Relaxed surfaces of La3MoO6 (R-3)

Miller indices refer to the conventional cell with roughly a = 10.1 Å, c = 11.4 Å. A slab's termination, or an adsorbate's site, needn't be the most stable one. Unless it was free, the lattice is the bulk crystal's, which may come from another functional.

A (21-34) slab (24 La, 8 Mo and 48 O atoms), relaxed in r2SCAN+U with the first 40 atoms held:
80
Lattice="6.9276 0 0 0.8689 22.2984 0 0 0 22.9489" pbc="T T F"
La 4.54 3.615 8.711
O 4.452 11.209 8.714
La 6.811 7.321 8.835
O 6.02 13.793 8.811
O 1.38 22.202 8.921
O 2.259 2.744 9.012
O 2.336 7.509 9.075
La 3.624 13.484 9.068
O 6.449 18.51 9.104
Mo 2.595 0.574 9.157
O 6.538 4.936 9.209
La 2.434 9.962 9.245
Mo 6.493 11.723 9.157
O 3.723 15.936 9.238
O 3.8 20.701 9.301
O 4.679 1.243 9.392
O 6.966 9.653 9.502
La 6.176 16.125 9.478
O 1.607 12.237 9.599
La 1.519 19.831 9.603
La 4.974 19.339 10.85
O 4.018 4.634 10.853
La 6.376 0.746 10.974
O 5.586 7.218 10.95
O 0.946 15.628 11.06
O 1.901 0.935 11.214
La 3.19 6.909 11.207
O 6.014 11.935 11.243
O 2.693 18.468 11.151
Mo 6.059 5.148 11.296
Mo 3.029 16.297 11.296
O 6.972 20.66 11.348
La 2 3.387 11.384
O 3.288 9.362 11.377
O 3.366 14.127 11.44
O 5.113 16.967 11.531
O 6.532 3.079 11.641
La 5.741 9.55 11.617
O 1.172 5.662 11.738
La 1.085 13.256 11.742
O 4.709 17.974 6.707
La 4.971 9.917 6.767
O 6.237 20.386 6.755
La 7.357 13.798 6.867
La 3.94 20.283 6.933
O 1.043 6.376 6.992
O 2.864 9.322 7.019
O 6.71 11.674 7.012
O 6.149 2.666 7.128
O 2.606 14.261 7.062
Mo 6.701 18.406 7.086
O 3.323 0.226 7.182
Mo 3.022 7.058 7.247
La 5.699 0.479 7.344
O 7.311 16.266 7.301
La 2.849 16.66 7.266
La 1.075 4.157 7.44
O 3.355 5.03 7.355
O 5.06 7.817 7.422
O 1.912 18.858 7.451
O 0.554 9.056 13.042
La 4.548 12.713 13.012
O 4.582 20.311 13.001
O 2.267 11.842 13.097
La 6.852 16.392 13.107
La 2.776 0.212 13.186
O 5.241 0.605 13.151
Mo 2.597 9.813 13.204
O 6.402 14.206 13.325
O 2.301 16.645 13.27
O 3.019 2.61 13.39
O 5.841 5.197 13.44
O 2.757 7.551 13.431
Mo 6.72 20.763 13.366
O 4.577 10.496 13.458
La 2.553 18.887 13.519
La 5.195 3.073 13.586
La 0.652 6.954 13.687
O 7.184 18.783 13.697
O 1.784 21.196 13.744

A (21-34) slab with H2O added as an adsorbate (2 H, 24 La, 8 Mo and 49 O atoms), relaxed in r2SCAN+U with the first 22 atoms held:
83
Lattice="6.9276 0 0 0.8689 22.2984 0 0 0 22.9489" pbc="T T F"
O 4.709 17.974 6.706
La 4.971 9.917 6.766
O 6.237 20.386 6.754
La 7.357 13.798 6.866
La 3.94 20.283 6.932
O 1.043 6.376 6.991
O 2.864 9.322 7.019
O 6.71 11.674 7.011
O 6.149 2.666 7.127
O 2.606 14.261 7.061
Mo 6.701 18.406 7.085
O 3.323 0.226 7.181
Mo 3.022 7.058 7.246
La 5.699 0.479 7.344
O 7.311 16.266 7.3
La 2.849 16.66 7.265
La 1.075 4.157 7.439
O 3.355 5.03 7.354
O 5.06 7.817 7.422
O 1.912 18.858 7.45
La 4.54 3.615 8.71
O 4.452 11.209 8.713
O 5.979 13.881 8.73
La 6.819 7.263 8.806
O 1.363 22.177 8.906
Mo 2.589 0.578 9.137
O 2.268 2.741 9.053
O 2.34 7.545 9.134
La 2.313 10.015 9.136
Mo 6.409 11.802 9.091
La 3.577 13.52 9.115
O 6.492 18.494 9.119
O 6.588 4.883 9.217
O 6.841 9.716 9.247
O 3.7 16.033 9.267
O 3.779 20.662 9.262
O 4.671 1.189 9.401
O 1.508 12.407 9.425
La 6.164 16.142 9.487
La 1.509 19.857 9.609
La 4.952 19.328 10.843
La 6.37 0.751 10.954
O 4.132 4.493 11.045
O 0.917 15.76 11.067
O 1.9 0.851 11.203
O 5.768 7.192 11.176
O 3.337 9.315 11.171
O 5.852 12.131 11.161
O 2.68 18.559 11.241
Mo 6.176 5.097 11.325
La 3.301 6.889 11.27
Mo 3.002 16.339 11.334
O 6.891 20.696 11.326
La 2.035 3.366 11.375
O 3.296 14.202 11.407
La 5.697 9.735 11.486
O 5.105 17.028 11.557
O 6.557 3.009 11.685
O 1.266 5.663 11.706
La 0.979 13.314 11.765
O 0.61 9.283 12.716
Mo 2.58 9.894 12.985
O 2.236 11.921 13.008
La 4.479 12.856 13.002
O 4.582 20.295 13.031
O 5.225 0.61 13.144
La 6.845 16.49 13.125
La 2.767 0.198 13.193
O 6.363 14.249 13.319
O 2.285 16.65 13.316
O 2.984 2.578 13.394
O 5.902 5.188 13.426
O 2.73 7.716 13.383
O 4.581 10.586 13.403
Mo 6.71 20.773 13.358
La 0.429 7.135 13.471
La 5.155 3.069 13.558
La 2.58 18.915 13.579
O 7.185 18.803 13.731
O 1.775 21.188 13.757
H 4.31 7.853 14.148
H 5.067 9.208 14.203
O 5.209 8.226 14.372

A (21-34) slab with H2O added as an adsorbate (2 H, 24 La, 8 Mo and 49 O atoms), relaxed in r2SCAN+U with the first 22 atoms held:
83
Lattice="6.9276 0 0 0.8689 22.2984 0 0 0 22.9489" pbc="T T F"
O 4.709 17.974 6.706
La 4.971 9.917 6.766
O 6.237 20.386 6.754
La 7.357 13.798 6.866
La 3.94 20.283 6.932
O 1.043 6.376 6.991
O 2.864 9.322 7.019
O 6.71 11.674 7.011
O 6.149 2.666 7.127
O 2.606 14.261 7.061
Mo 6.701 18.406 7.085
O 3.323 0.226 7.181
Mo 3.022 7.058 7.246
La 5.699 0.479 7.344
O 7.311 16.266 7.3
La 2.849 16.66 7.265
La 1.075 4.157 7.439
O 3.355 5.03 7.354
O 5.06 7.817 7.422
O 1.912 18.858 7.45
La 4.54 3.615 8.71
O 4.452 11.209 8.713
O 5.981 13.887 8.731
La 6.824 7.279 8.817
O 1.363 22.171 8.906
Mo 2.591 0.573 9.138
O 2.27 2.735 9.052
O 2.337 7.543 9.128
La 2.323 10.025 9.141
Mo 6.409 11.797 9.097
La 3.581 13.511 9.119
O 6.485 18.5 9.119
O 6.579 4.889 9.221
O 6.852 9.716 9.295
O 3.687 16.061 9.274
O 3.776 20.657 9.263
O 4.673 1.185 9.402
O 1.508 12.413 9.397
La 6.156 16.144 9.477
La 1.503 19.852 9.61
La 4.944 19.329 10.843
La 6.373 0.745 10.953
O 4.16 4.461 11.068
O 0.897 15.802 11.075
O 1.907 0.835 11.207
La 3.354 6.884 11.228
O 5.823 7.191 11.23
O 3.356 9.307 11.154
O 5.851 12.136 11.154
Mo 6.196 5.085 11.332
Mo 2.988 16.338 11.326
O 2.667 18.564 11.264
O 6.883 20.69 11.327
La 2.051 3.351 11.378
O 3.282 14.218 11.379
La 5.699 9.779 11.584
O 5.083 17.027 11.558
O 6.575 2.996 11.681
O 1.294 5.638 11.684
La 0.948 13.318 11.738
O 2.156 11.866 12.921
O 0.518 9.265 12.979
Mo 2.546 9.852 12.969
O 4.575 20.286 13.041
O 5.221 0.6 13.142
La 4.401 12.885 13.069
La 6.787 16.485 13.12
La 2.766 0.195 13.204
O 2.702 7.658 13.275
O 4.489 10.62 13.344
O 6.391 14.263 13.339
O 2.978 2.566 13.407
O 5.936 5.168 13.447
La 0.528 7.073 13.441
O 2.306 16.602 13.36
Mo 6.704 20.766 13.359
La 5.156 3.062 13.545
La 2.569 18.923 13.584
O 7.185 18.797 13.729
O 1.77 21.179 13.764
H 2.641 15.318 14.136
O 2.866 14.424 14.598
H 2.023 13.978 14.747

A (21-34) slab with H2O added as an adsorbate (2 H, 24 La, 8 Mo and 49 O atoms), relaxed in r2SCAN+U with the first 22 atoms held:
83
Lattice="6.9276 0 0 0.8689 22.2984 0 0 0 22.9489" pbc="T T F"
O 4.709 17.974 6.706
La 4.971 9.917 6.766
O 6.237 20.386 6.754
La 7.357 13.798 6.866
La 3.94 20.283 6.932
O 1.043 6.376 6.991
O 2.864 9.322 7.019
O 6.71 11.674 7.011
O 6.149 2.666 7.127
O 2.606 14.261 7.061
Mo 6.701 18.406 7.085
O 3.323 0.226 7.181
Mo 3.022 7.058 7.246
La 5.699 0.479 7.344
O 7.311 16.266 7.3
La 2.849 16.66 7.265
La 1.075 4.157 7.439
O 3.355 5.03 7.354
O 5.06 7.817 7.422
O 1.912 18.858 7.45
La 4.54 3.615 8.71
O 4.452 11.209 8.713
O 5.975 13.884 8.731
La 6.823 7.272 8.813
O 1.376 22.162 8.903
Mo 2.597 0.573 9.141
O 2.27 2.737 9.067
O 2.334 7.546 9.127
La 2.314 10.03 9.136
Mo 6.408 11.803 9.102
La 3.568 13.506 9.109
O 6.507 18.492 9.12
O 6.581 4.892 9.22
O 6.848 9.716 9.291
O 3.669 16.056 9.274
O 3.79 20.661 9.263
O 4.68 1.184 9.405
O 1.498 12.422 9.423
La 6.175 16.139 9.502
La 1.531 19.83 9.63
La 4.972 19.34 10.816
La 6.401 0.744 10.943
O 4.162 4.488 11.03
O 3.342 9.318 11.147
O 0.877 15.811 11.087
O 1.933 0.825 11.219
La 3.345 6.883 11.225
O 5.826 7.189 11.24
O 5.842 12.14 11.165
Mo 6.202 5.074 11.337
Mo 2.958 16.311 11.28
O 2.706 18.534 11.277
O 6.932 20.69 11.314
La 2.087 3.337 11.402
O 3.26 14.203 11.374
O 5.042 17.02 11.536
La 5.698 9.755 11.558
O 6.597 2.994 11.696
O 1.303 5.625 11.699
La 0.922 13.391 11.787
O 0.501 9.28 12.976
Mo 2.525 9.871 12.958
O 2.155 11.912 12.965
La 4.407 12.831 12.992
O 4.679 20.281 12.999
La 2.846 0.157 13.194
O 5.316 0.574 13.158
O 2.683 7.685 13.264
O 4.483 10.596 13.323
O 6.264 14.279 13.321
La 6.515 16.554 13.272
O 3.065 2.54 13.407
La 0.516 7.076 13.433
O 2.242 16.355 13.357
Mo 6.832 20.719 13.353
O 5.949 5.147 13.455
La 5.237 3.013 13.599
La 2.743 18.864 13.627
O 7.347 18.766 13.701
O 1.895 21.113 13.81
H 2.982 16.242 13.982
O 4.456 17.227 14.69
H 4.594 17.17 15.639

A (21-34) slab with NH3 added as an adsorbate (3 H, 24 La, 8 Mo, 1 N and 48 O atoms), relaxed in r2SCAN+U with the first 22 atoms held:
84
Lattice="6.9276 0 0 0.8689 22.2984 0 0 0 22.9489" pbc="T T F"
O 4.709 17.974 6.706
La 4.971 9.917 6.766
O 6.237 20.386 6.754
La 7.357 13.798 6.866
La 3.94 20.283 6.932
O 1.043 6.376 6.991
O 2.864 9.322 7.019
O 6.71 11.674 7.011
O 6.149 2.666 7.127
O 2.606 14.261 7.061
Mo 6.701 18.406 7.085
O 3.323 0.226 7.181
Mo 3.022 7.058 7.246
La 5.699 0.479 7.344
O 7.311 16.266 7.3
La 2.849 16.66 7.265
La 1.075 4.157 7.439
O 3.355 5.03 7.354
O 5.06 7.817 7.422
O 1.912 18.858 7.45
La 4.54 3.615 8.71
O 4.452 11.209 8.713
O 5.984 13.878 8.733
La 6.824 7.275 8.811
O 1.365 22.173 8.904
Mo 2.591 0.573 9.137
O 2.269 2.738 9.053
O 2.34 7.54 9.131
Mo 6.413 11.791 9.097
La 3.581 13.514 9.1
O 6.493 18.495 9.119
O 6.579 4.889 9.22
La 2.327 10.016 9.161
O 6.847 9.711 9.291
O 3.702 16.045 9.263
O 3.781 20.661 9.261
O 4.673 1.185 9.402
O 1.512 12.408 9.414
La 6.163 16.141 9.484
La 1.511 19.852 9.61
La 4.954 19.325 10.843
La 6.375 0.741 10.951
O 4.148 4.472 11.061
O 0.92 15.771 11.061
O 1.906 0.839 11.204
La 3.335 6.905 11.247
O 5.79 7.182 11.213
O 3.313 9.332 11.186
O 5.866 12.116 11.165
O 2.681 18.563 11.246
Mo 6.181 5.082 11.327
Mo 3.006 16.34 11.329
O 6.895 20.688 11.33
La 2.048 3.351 11.377
O 3.305 14.213 11.383
La 5.682 9.735 11.559
O 5.108 17.027 11.557
O 6.569 2.997 11.675
O 1.283 5.646 11.683
La 0.991 13.318 11.744
O 0.547 9.219 12.874
O 2.246 11.931 12.962
La 4.478 12.843 12.973
O 4.59 20.284 13.037
O 5.231 0.6 13.143
Mo 2.593 9.823 13.128
La 6.849 16.478 13.122
La 2.771 0.184 13.196
O 2.722 7.635 13.349
O 6.382 14.242 13.336
O 2.293 16.642 13.318
O 2.98 2.563 13.405
O 5.93 5.164 13.446
La 0.526 7.058 13.43
O 4.571 10.593 13.41
Mo 6.718 20.76 13.364
La 5.158 3.05 13.544
La 2.587 18.904 13.582
O 7.192 18.795 13.753
O 1.781 21.178 13.768
H 1.783 11.419 14.955
N 1.81 10.428 15.197
H 0.852 10.116 15.313
H 2.335 10.285 16.05

A (21-34) slab with NH3 added as an adsorbate (3 H, 24 La, 8 Mo, 1 N and 48 O atoms), relaxed in r2SCAN+U with the first 22 atoms held:
84
Lattice="6.9276 0 0 0.8689 22.2984 0 0 0 22.9489" pbc="T T F"
O 4.709 17.974 6.706
La 4.971 9.917 6.766
O 6.237 20.386 6.754
La 7.357 13.798 6.866
La 3.94 20.283 6.932
O 1.043 6.376 6.991
O 2.864 9.322 7.019
O 6.71 11.674 7.011
O 6.149 2.666 7.127
O 2.606 14.261 7.061
Mo 6.701 18.406 7.085
O 3.323 0.226 7.181
Mo 3.022 7.058 7.246
La 5.699 0.479 7.344
O 7.311 16.266 7.3
La 2.849 16.66 7.265
La 1.075 4.157 7.439
O 3.355 5.03 7.354
O 5.06 7.817 7.422
O 1.912 18.858 7.45
La 4.54 3.615 8.71
O 4.452 11.209 8.713
O 5.978 13.886 8.733
La 6.824 7.279 8.815
O 1.362 22.176 8.906
Mo 2.589 0.575 9.137
O 2.27 2.739 9.05
O 2.337 7.543 9.127
La 2.321 10.027 9.137
Mo 6.408 11.797 9.096
La 3.578 13.517 9.129
O 6.482 18.501 9.118
O 6.578 4.891 9.22
O 6.851 9.715 9.289
O 3.686 16.05 9.276
O 3.774 20.661 9.261
O 4.671 1.186 9.401
O 1.508 12.414 9.4
La 6.154 16.146 9.479
La 1.501 19.856 9.606
La 4.942 19.331 10.844
La 6.371 0.746 10.954
O 4.157 4.463 11.071
O 5.851 12.13 11.15
O 0.898 15.796 11.07
O 1.904 0.841 11.205
La 3.348 6.885 11.229
O 5.818 7.195 11.23
O 3.346 9.31 11.152
Mo 6.192 5.088 11.33
Mo 2.987 16.343 11.337
O 2.665 18.57 11.252
O 6.884 20.692 11.331
La 2.044 3.353 11.376
O 3.274 14.22 11.409
La 5.693 9.773 11.573
O 5.085 17.033 11.557
O 6.57 3.001 11.675
O 1.289 5.644 11.681
La 0.942 13.318 11.738
O 2.158 11.882 12.942
O 0.51 9.275 12.975
Mo 2.539 9.86 12.967
O 4.569 20.295 13.038
O 5.214 0.611 13.139
La 4.411 12.871 13.063
La 6.805 16.488 13.119
La 2.759 0.201 13.203
O 2.693 7.667 13.273
O 4.488 10.607 13.341
O 6.385 14.262 13.339
O 2.285 16.642 13.348
O 2.968 2.574 13.407
O 5.933 5.174 13.446
La 0.519 7.08 13.435
Mo 6.695 20.774 13.363
La 5.147 3.067 13.537
La 2.558 18.931 13.574
O 7.168 18.807 13.749
O 1.759 21.195 13.765
H 2.721 15.196 14.436
N 2.942 14.314 14.935
H 2.078 13.781 14.995
H 3.209 14.548 15.883

A (21-34) slab with NH3 added as an adsorbate (3 H, 24 La, 8 Mo, 1 N and 48 O atoms), relaxed in r2SCAN+U with the first 22 atoms held:
84
Lattice="6.9276 0 0 0.8689 22.2984 0 0 0 22.9489" pbc="T T F"
O 4.709 17.974 6.706
La 4.971 9.917 6.766
O 6.237 20.386 6.754
La 7.357 13.798 6.866
La 3.94 20.283 6.932
O 1.043 6.376 6.991
O 2.864 9.322 7.019
O 6.71 11.674 7.011
O 6.149 2.666 7.127
O 2.606 14.261 7.061
Mo 6.701 18.406 7.085
O 3.323 0.226 7.181
Mo 3.022 7.058 7.246
La 5.699 0.479 7.344
O 7.311 16.266 7.3
La 2.849 16.66 7.265
La 1.075 4.157 7.439
O 3.355 5.03 7.354
O 5.06 7.817 7.422
O 1.912 18.858 7.45
La 4.54 3.615 8.71
O 4.452 11.209 8.713
O 5.972 13.88 8.721
La 6.819 7.243 8.796
O 1.36 22.173 8.904
O 2.263 2.735 9.042
Mo 2.586 0.579 9.136
O 2.335 7.559 9.132
La 2.302 10.005 9.138
Mo 6.408 11.813 9.08
La 3.575 13.522 9.11
O 6.499 18.484 9.121
O 6.575 4.884 9.199
O 6.827 9.72 9.183
O 3.707 16.024 9.267
O 3.781 20.657 9.261
O 4.668 1.186 9.398
O 1.503 12.415 9.433
La 6.174 16.139 9.493
La 1.51 19.864 9.61
La 4.955 19.328 10.842
La 6.362 0.759 10.959
O 4.104 4.505 11.041
O 0.931 15.727 11.07
O 1.89 0.841 11.2
O 5.734 7.225 11.185
O 3.329 9.352 11.19
O 5.843 12.139 11.161
O 2.684 18.548 11.237
Mo 6.153 5.117 11.313
La 3.239 6.882 11.32
Mo 3.012 16.338 11.336
O 6.89 20.693 11.321
La 2.017 3.376 11.367
La 5.682 9.715 11.355
O 3.324 14.199 11.423
O 1.24 5.631 11.645
O 5.117 17.017 11.557
O 6.528 3.024 11.668
La 1.014 13.284 11.78
O 0.614 9.409 12.529
Mo 2.549 9.85 13.008
O 2.343 11.932 13.007
La 4.516 12.878 12.978
O 4.579 20.294 13.024
O 5.219 0.605 13.139
La 6.865 16.489 13.121
La 2.766 0.209 13.19
O 2.566 7.729 13.338
O 6.379 14.227 13.323
O 2.294 16.646 13.314
O 2.974 2.577 13.387
O 5.849 5.219 13.396
Mo 6.708 20.775 13.353
La 0.308 7.235 13.498
O 4.622 10.455 13.533
La 5.137 3.1 13.55
La 2.582 18.925 13.576
O 7.186 18.793 13.708
O 1.772 21.182 13.758
H 5.085 9.787 14.149
N 5.872 8.512 15.092
H 5.044 8.07 15.487
H 6.199 9.148 15.816

A (21-34) slab with NH3 added as an adsorbate (3 H, 24 La, 8 Mo, 1 N and 48 O atoms), relaxed in r2SCAN+U with the first 22 atoms held:
84
Lattice="6.9276 0 0 0.8689 22.2984 0 0 0 22.9489" pbc="T T F"
O 4.709 17.974 6.706
La 4.971 9.917 6.766
O 6.237 20.386 6.754
La 7.357 13.798 6.866
La 3.94 20.283 6.932
O 1.043 6.376 6.991
O 2.864 9.322 7.019
O 6.71 11.674 7.011
O 6.149 2.666 7.127
O 2.606 14.261 7.061
Mo 6.701 18.406 7.085
O 3.323 0.226 7.181
Mo 3.022 7.058 7.246
La 5.699 0.479 7.344
O 7.311 16.266 7.3
La 2.849 16.66 7.265
La 1.075 4.157 7.439
O 3.355 5.03 7.354
O 5.06 7.817 7.422
O 1.912 18.858 7.45
La 4.54 3.615 8.71
O 4.452 11.209 8.713
O 5.975 13.883 8.723
La 6.821 7.264 8.808
O 1.363 22.175 8.904
Mo 2.589 0.577 9.137
O 2.268 2.74 9.051
O 2.336 7.546 9.13
La 2.309 10.018 9.132
Mo 6.408 11.807 9.089
La 3.575 13.52 9.118
O 6.492 18.492 9.119
O 6.579 4.891 9.213
O 6.84 9.719 9.243
O 3.698 16.034 9.269
O 3.779 20.661 9.261
O 4.671 1.187 9.4
O 1.506 12.41 9.429
La 6.163 16.141 9.488
La 1.508 19.856 9.609
La 4.95 19.326 10.842
La 6.371 0.748 10.953
O 4.137 4.486 11.056
O 0.913 15.757 11.069
O 1.901 0.845 11.203
O 5.776 7.204 11.221
O 3.323 9.315 11.164
O 5.846 12.149 11.153
O 2.677 18.556 11.241
Mo 6.178 5.098 11.328
La 3.304 6.887 11.268
Mo 2.998 16.336 11.336
O 6.89 20.692 11.325
La 2.037 3.362 11.377
O 3.288 14.199 11.409
La 5.682 9.757 11.48
O 5.102 17.026 11.557
O 6.558 3.009 11.671
O 1.271 5.651 11.683
La 0.975 13.311 11.775
O 0.575 9.307 12.75
Mo 2.574 9.891 12.986
O 2.224 11.919 13.034
La 4.47 12.854 13.004
O 4.581 20.291 13.031
O 5.225 0.607 13.139
La 6.841 16.487 13.126
La 2.767 0.195 13.194
O 6.361 14.248 13.329
O 2.283 16.647 13.318
O 2.978 2.573 13.4
O 5.909 5.182 13.428
O 2.7 7.706 13.351
O 4.564 10.591 13.365
Mo 6.71 20.769 13.358
La 5.153 3.068 13.544
La 0.442 7.145 13.45
La 2.578 18.913 13.578
O 7.183 18.8 13.738
O 1.773 21.184 13.76
H 4.413 7.766 14.571
H 5.164 9.19 14.61
N 5.27 8.212 14.921
H 5.201 8.214 15.933

A (21-34) slab (24 La, 8 Mo and 48 O atoms), relaxed in r2SCAN+U with the first 22 atoms held:
80
Lattice="6.9276 0 0 0.8689 22.2984 0 0 0 22.9489" pbc="T T F"
O 4.709 17.974 6.706
La 4.971 9.917 6.766
O 6.237 20.386 6.754
La 7.357 13.798 6.866
La 3.94 20.283 6.932
O 1.043 6.376 6.991
O 2.864 9.322 7.019
O 6.71 11.674 7.011
O 6.149 2.666 7.127
O 2.606 14.261 7.061
Mo 6.701 18.406 7.085
O 3.323 0.226 7.181
Mo 3.022 7.058 7.246
La 5.699 0.479 7.344
O 7.311 16.266 7.3
La 2.849 16.66 7.265
La 1.075 4.157 7.439
O 3.355 5.03 7.354
O 5.06 7.817 7.422
O 1.912 18.858 7.45
La 4.54 3.615 8.71
O 4.452 11.209 8.713
O 5.977 13.881 8.729
La 6.824 7.274 8.81
O 1.364 22.177 8.905
Mo 2.59 0.575 9.137
O 2.27 2.742 9.052
O 2.337 7.544 9.128
La 2.317 10.027 9.134
Mo 6.407 11.8 9.096
La 3.574 13.52 9.118
O 6.489 18.497 9.118
O 6.58 4.892 9.221
O 6.848 9.715 9.283
O 3.695 16.038 9.268
O 3.777 20.663 9.261
O 4.672 1.19 9.401
O 1.505 12.41 9.421
La 6.158 16.144 9.485
La 1.506 19.855 9.609
La 4.948 19.328 10.844
La 6.373 0.746 10.953
O 4.154 4.472 11.065
O 0.906 15.772 11.066
O 1.906 0.844 11.205
La 3.341 6.885 11.232
O 5.813 7.197 11.228
O 3.336 9.315 11.153
O 5.842 12.135 11.159
O 2.674 18.563 11.243
Mo 6.19 5.089 11.333
Mo 2.992 16.34 11.334
O 6.888 20.695 11.326
La 2.048 3.351 11.379
O 3.276 14.205 11.404
La 5.693 9.754 11.549
O 5.096 17.031 11.556
O 6.571 3.005 11.68
O 1.287 5.649 11.689
La 0.955 13.321 11.763
O 0.518 9.283 12.942
Mo 2.547 9.873 12.973
O 2.185 11.904 12.994
La 4.439 12.85 13.002
O 4.581 20.292 13.034
O 5.226 0.61 13.141
La 6.83 16.487 13.126
La 2.767 0.19 13.2
O 2.69 7.682 13.276
O 4.507 10.604 13.325
O 6.34 14.255 13.317
O 2.276 16.648 13.317
O 2.98 2.571 13.405
O 5.932 5.179 13.446
La 0.515 7.09 13.433
Mo 6.709 20.769 13.36
La 5.156 3.06 13.547
La 2.575 18.909 13.581
O 7.18 18.803 13.742
O 1.773 21.185 13.759

A (21-34) slab (24 La, 8 Mo and 48 O atoms), relaxed in r2SCAN with the first 40 atoms held:
80
Lattice="6.9038 0 0 1.1516 22.3396 0 0 0 22.7283" pbc="T T F"
La 4.31 3.784 9.931
O 4.309 11.385 9.929
La 6.635 7.49 10.037
O 5.928 14.009 10.028
O 0.218 0.134 10.075
O 2.006 2.932 10.133
O 2.165 7.729 10.229
O 6.318 18.774 10.223
Mo 2.297 0.772 10.309
La 2.211 10.19 10.342
Mo 6.324 11.942 10.309
La 3.534 13.693 10.277
O 6.331 5.11 10.396
O 3.58 16.154 10.39
O 4.375 1.409 10.544
O 3.739 20.951 10.486
O 6.721 9.874 10.591
La 6.013 16.393 10.582
O 1.436 12.498 10.69
La 1.435 20.099 10.688
O 3.732 4.838 12.039
La 4.885 19.576 12.04
La 6.058 0.943 12.147
O 5.351 7.462 12.137
O 7.696 15.927 12.184
O 2.581 18.724 12.243
O 1.588 1.182 12.338
O 5.741 12.226 12.332
Mo 5.748 5.394 12.419
La 2.957 7.146 12.386
Mo 2.872 16.564 12.419
La 1.634 3.642 12.451
O 3.003 9.607 12.5
O 6.906 20.902 12.506
O 3.162 14.404 12.595
O 6.144 3.327 12.7
La 5.437 9.846 12.691
O 4.95 17.201 12.653
O 0.859 5.95 12.799
La 0.858 13.552 12.797
O 4.726 18.127 7.947
La 4.88 10.056 8.016
O 6.297 20.592 8.02
La 7.29 13.991 8.072
O 0.919 6.594 8.172
O 2.743 9.449 8.195
O 6.579 11.818 8.228
La 3.987 20.439 8.163
O 5.902 2.895 8.333
O 2.548 14.417 8.263
Mo 6.702 18.58 8.251
O 3.044 0.389 8.361
Mo 2.852 7.21 8.449
La 2.79 16.846 8.359
La 5.399 0.651 8.498
O 3.202 5.285 8.513
O 7.245 16.454 8.457
La 0.834 4.32 8.585
O 4.864 7.899 8.639
O 1.917 19.056 8.586
O 7.208 9.437 14.09
La 4.334 13.015 14.144
O 4.403 20.619 14.142
O 1.966 12.052 14.215
La 6.673 16.684 14.231
O 4.827 0.882 14.271
Mo 2.316 10.126 14.279
La 2.378 0.489 14.369
O 6.17 14.441 14.396
O 2.124 16.947 14.368
O 2.62 2.918 14.465
O 5.493 5.518 14.5
O 2.425 7.886 14.533
Mo 6.521 21.095 14.477
O 4.25 10.742 14.556
La 2.332 19.236 14.565
La 4.782 3.345 14.657
La 7.192 7.28 14.713
O 6.927 19.083 14.708
O 1.593 21.548 14.781

A (21-34) slab with OH added as an adsorbate (1 H, 24 La, 8 Mo and 49 O atoms, net moment 0.8 μB), relaxed in r2SCAN with the first 40 atoms held:
82
Lattice="6.9038 0 0 1.1516 22.3396 0 0 0 22.7283" pbc="T T F"
O 4.726 18.127 6.697
La 4.88 10.056 6.766
La 7.29 13.991 6.822
O 6.297 20.592 6.77
O 0.919 6.594 6.922
O 2.743 9.449 6.945
La 3.987 20.439 6.913
O 6.579 11.818 6.978
O 2.548 14.417 7.013
Mo 6.702 18.58 7.001
O 3.044 0.389 7.111
O 5.902 2.895 7.083
La 2.79 16.846 7.109
La 5.399 0.651 7.248
Mo 2.852 7.21 7.199
O 7.245 16.454 7.207
La 0.834 4.32 7.335
O 3.202 5.285 7.263
O 1.917 19.056 7.336
O 4.864 7.899 7.389
La 4.31 3.784 8.681
O 4.309 11.385 8.679
O 0.218 0.134 8.825
La 6.635 7.49 8.787
O 5.928 14.009 8.778
O 2.006 2.932 8.883
O 2.165 7.729 8.979
La 3.534 13.693 9.027
O 6.318 18.774 8.973
Mo 2.297 0.772 9.059
O 6.331 5.11 9.146
La 2.211 10.19 9.092
Mo 6.324 11.942 9.059
O 3.58 16.154 9.14
O 3.739 20.951 9.236
O 4.375 1.409 9.294
O 6.721 9.874 9.341
La 6.013 16.393 9.332
O 1.436 12.498 9.44
La 1.435 20.099 9.438
La 4.901 19.571 10.829
La 6.082 0.865 10.918
O 7.638 15.969 10.947
O 2.56 18.709 10.963
O 1.612 1.103 11.145
O 3.918 4.672 11.065
La 3.157 7.033 11.13
O 3.22 9.49 11.109
O 5.64 12.289 11.087
La 1.722 3.488 11.239
Mo 5.947 5.317 11.242
O 5.625 7.443 11.209
Mo 2.818 16.58 11.209
O 6.95 20.853 11.242
O 3.102 14.394 11.369
O 4.914 17.183 11.394
O 6.254 3.255 11.484
O 1.054 5.914 11.542
La 5.565 9.932 11.525
La 0.769 13.594 11.587
O 1.926 11.909 12.73
O 4.184 20.672 12.748
O 4.718 0.963 12.906
Mo 2.373 10.022 12.866
La 4.256 13.058 12.874
O 7.314 9.518 12.996
La 6.569 16.75 13.013
O 2.002 17.022 13.108
O 2.525 7.944 13.171
O 6.085 14.405 13.171
La 2.083 19.396 13.185
O 2.54 2.907 13.35
La 4.733 3.293 13.323
O 5.715 5.439 13.322
O 4.194 10.674 13.298
Mo 6.259 21.179 13.272
La 2.297 0.469 13.374
La 7.225 7.224 13.354
O 6.66 19.099 13.361
O 1.367 21.656 13.612
O 5.182 21.639 15.044
H 5.736 21.984 15.747
